Relaxed structures: AgMg(110) on V-ended V2AlC(0001) (211 MAX structure)

The metal film is strained to fit the substrate, and the learned potential PET-MAD placed it. DFT then relaxed the substrate's upper half and the film's two nearest planes, with the rest of the film rigid.

The strained film alone (28 Ag and 28 Mg atoms), relaxed in r2SCAN+rVV10:
56
Lattice="-1.44 7.4824 0 -14.3999 0 0 0 0 31.4568" pbc="T T F"
Mg -3.933 0.322 18.792
Mg -12.348 1.397 18.811
Mg -6.478 2.462 18.767
Mg -14.96 3.507 18.802
Mg -8.964 4.579 18.791
Mg -2.976 5.658 18.757
Mg -11.356 6.736 18.766
Ag -0.856 0.776 19.009
Ag -9.36 1.886 19.017
Ag -3.574 3.015 19.034
Ag -12.047 4.126 18.99
Ag -5.94 5.138 19.023
Ag -14.379 6.186 19.001
Ag -8.36 7.25 19.03
Ag -5.205 1.39 21.144
Ag -11.13 0.319 21.182
Mg -2.217 1.926 21.205
Ag -13.65 2.464 21.17
Mg -10.684 3.003 21.225
Ag -7.706 3.54 21.167
Ag -1.763 4.61 21.189
Ag -10.17 5.675 21.188
Ag -4.149 6.731 21.186
Mg -8.173 0.862 21.265
Mg -4.727 4.067 21.279
Mg -13.156 5.14 21.275
Mg -7.159 6.205 21.279
Mg -15.557 7.27 21.279
Mg -3.969 0.338 23.545
Ag -0.987 0.872 23.545
Mg -12.404 1.407 23.545
Ag -9.421 1.941 23.545
Mg -6.438 2.475 23.545
Ag -3.455 3.01 23.545
Mg -14.872 3.544 23.545
Ag -11.889 4.079 23.545
Mg -8.907 4.613 23.545
Ag -5.924 5.148 23.545
Mg -2.941 5.682 23.545
Ag -14.358 6.217 23.545
Mg -11.375 6.751 23.545
Ag -8.392 7.286 23.545
Ag -11.169 0.338 25.869
Mg -8.187 0.872 25.869
Ag -5.204 1.407 25.869
Mg -2.221 1.941 25.869
Ag -13.638 2.476 25.869
Mg -10.655 3.01 25.869
Ag -7.672 3.544 25.869
Mg -4.689 4.079 25.869
Ag -1.707 4.613 25.869
Mg -13.124 5.148 25.869
Ag -10.141 5.682 25.869
Mg -7.158 6.217 25.869
Ag -4.175 6.751 25.869
Mg -15.592 7.286 25.869

The substrate's slab alone (30 Al, 30 C and 60 V atoms), relaxed in r2SCAN+rVV10:
120
Lattice="-1.44 7.4824 0 -14.3999 0 0 0 0 31.4568" pbc="T T F"
Al -14.399 1.662 5.5
Al -11.519 1.662 5.5
Al -8.639 1.662 5.5
Al -5.759 1.662 5.5
Al -2.879 1.662 5.5
Al -12.959 4.156 5.5
Al -10.079 4.156 5.5
Al -7.199 4.156 5.5
Al -4.319 4.156 5.5
Al -1.439 4.156 5.5
Al -14.399 6.65 5.5
Al -11.519 6.65 5.5
Al -8.639 6.65 5.5
Al -5.759 6.65 5.5
Al -2.879 6.65 5.5
V -12.96 0.831 7.651
V -10.08 0.831 7.651
V -7.2 0.831 7.651
V -4.32 0.831 7.651
V -1.44 0.831 7.651
V -14.4 3.326 7.651
V -11.52 3.326 7.651
V -8.64 3.326 7.651
V -5.76 3.326 7.651
V -2.88 3.326 7.651
V -12.96 5.82 7.651
V -10.08 5.82 7.651
V -7.2 5.82 7.651
V -4.32 5.82 7.651
V -1.44 5.82 7.651
C -11.52 0 8.779
C -8.64 0 8.779
C -5.76 0 8.779
C -2.88 0 8.779
C 0 0 8.779
C -12.96 2.494 8.779
C -10.08 2.494 8.779
C -7.2 2.494 8.779
C -4.32 2.494 8.779
C -1.44 2.494 8.779
C -14.4 4.988 8.779
C -11.52 4.988 8.779
C -8.64 4.988 8.779
C -5.76 4.988 8.779
C -2.88 4.988 8.779
V -14.4 1.663 9.905
V -11.52 1.663 9.905
V -8.64 1.663 9.905
V -5.76 1.663 9.905
V -2.88 1.663 9.905
V -12.96 4.157 9.905
V -10.08 4.157 9.905
V -7.2 4.157 9.905
V -4.32 4.157 9.905
V -1.44 4.157 9.905
V -14.4 6.651 9.905
V -11.52 6.651 9.905
V -8.64 6.651 9.905
V -5.76 6.651 9.905
V -2.88 6.651 9.905
Al -12.96 0.831 12.056
Al -10.08 0.831 12.056
Al -7.2 0.831 12.056
Al -4.32 0.831 12.056
Al -1.44 0.831 12.056
Al -14.4 3.325 12.056
Al -11.52 3.325 12.056
Al -8.64 3.325 12.056
Al -5.76 3.325 12.056
Al -2.88 3.325 12.056
Al -12.96 5.82 12.056
Al -10.08 5.82 12.056
Al -7.2 5.82 12.056
Al -4.32 5.82 12.056
Al -1.44 5.82 12.056
V -14.402 1.661 14.214
V -11.522 1.661 14.214
V -8.642 1.661 14.214
V -5.762 1.661 14.214
V -2.882 1.661 14.214
V -12.962 4.155 14.214
V -10.082 4.155 14.214
V -7.202 4.155 14.214
V -4.322 4.155 14.214
V -1.442 4.155 14.214
V -14.402 6.649 14.214
V -11.522 6.649 14.214
V -8.642 6.649 14.214
V -5.762 6.649 14.214
V -2.882 6.649 14.214
C -12.962 2.492 15.363
C -10.082 2.492 15.363
C -7.202 2.492 15.363
C -4.322 2.492 15.363
C -1.442 2.492 15.363
C -14.402 4.986 15.363
C -11.522 4.986 15.363
C -8.642 4.986 15.363
C -5.762 4.986 15.363
C -2.882 4.986 15.363
C -12.962 7.48 15.363
C -10.082 7.48 15.363
C -7.202 7.48 15.363
C -4.322 7.48 15.363
C -1.442 7.48 15.363
V -12.962 0.829 16.409
V -10.082 0.829 16.409
V -7.202 0.829 16.409
V -4.322 0.829 16.409
V -1.442 0.829 16.409
V -14.402 3.323 16.409
V -11.522 3.323 16.409
V -8.642 3.323 16.409
V -5.762 3.323 16.409
V -2.882 3.323 16.409
V -12.962 5.817 16.409
V -10.082 5.817 16.409
V -7.202 5.817 16.409
V -4.322 5.817 16.409
V -1.442 5.817 16.409

The strained film alone (28 Ag and 28 Mg atoms), relaxed in r2SCAN+rVV10:
56
Lattice="-1.44 7.4824 0 -14.3999 0 0 0 0 31.4568" pbc="T T F"
Mg -3.936 0.522 18.523
Mg -12.37 1.591 18.523
Mg -6.404 2.66 18.523
Mg -14.838 3.729 18.523
Mg -8.873 4.798 18.523
Mg -2.907 5.867 18.523
Mg -11.341 6.936 18.523
Ag -0.949 1.055 18.772
Ag -9.383 2.124 18.772
Ag -3.417 3.193 18.772
Ag -11.851 4.262 18.772
Ag -5.886 5.331 18.772
Ag -14.32 6.4 18.772
Ag -8.354 7.469 18.772
Ag -11.139 0.514 20.886
Ag -5.173 1.583 20.886
Ag -13.608 2.652 20.886
Ag -7.642 3.721 20.886
Ag -1.676 4.79 20.886
Ag -10.11 5.859 20.886
Ag -4.145 6.928 20.886
Mg -8.155 1.048 21.02
Mg -2.189 2.116 21.02
Mg -10.624 3.185 21.02
Mg -4.658 4.254 21.02
Mg -13.092 5.323 21.02
Mg -7.126 6.392 21.02
Mg -15.561 7.461 21.02
Mg -3.937 0.514 23.303
Ag -0.954 1.048 23.303
Mg -12.371 1.583 23.303
Ag -9.388 2.117 23.303
Mg -6.406 2.651 23.303
Ag -3.423 3.186 23.303
Mg -14.84 3.72 23.303
Ag -11.857 4.255 23.303
Mg -8.874 4.789 23.303
Ag -5.891 5.324 23.303
Mg -2.909 5.858 23.303
Ag -14.326 6.393 23.303
Mg -11.343 6.927 23.303
Ag -8.36 7.461 23.303
Ag -11.137 0.514 25.628
Mg -8.154 1.048 25.628
Ag -5.171 1.583 25.628
Mg -2.189 2.117 25.628
Ag -13.606 2.651 25.628
Mg -10.623 3.186 25.628
Ag -7.64 3.72 25.628
Mg -4.657 4.255 25.628
Ag -1.674 4.789 25.628
Mg -13.091 5.324 25.628
Ag -10.109 5.858 25.628
Mg -7.126 6.393 25.628
Ag -4.143 6.927 25.628
Mg -15.56 7.461 25.628
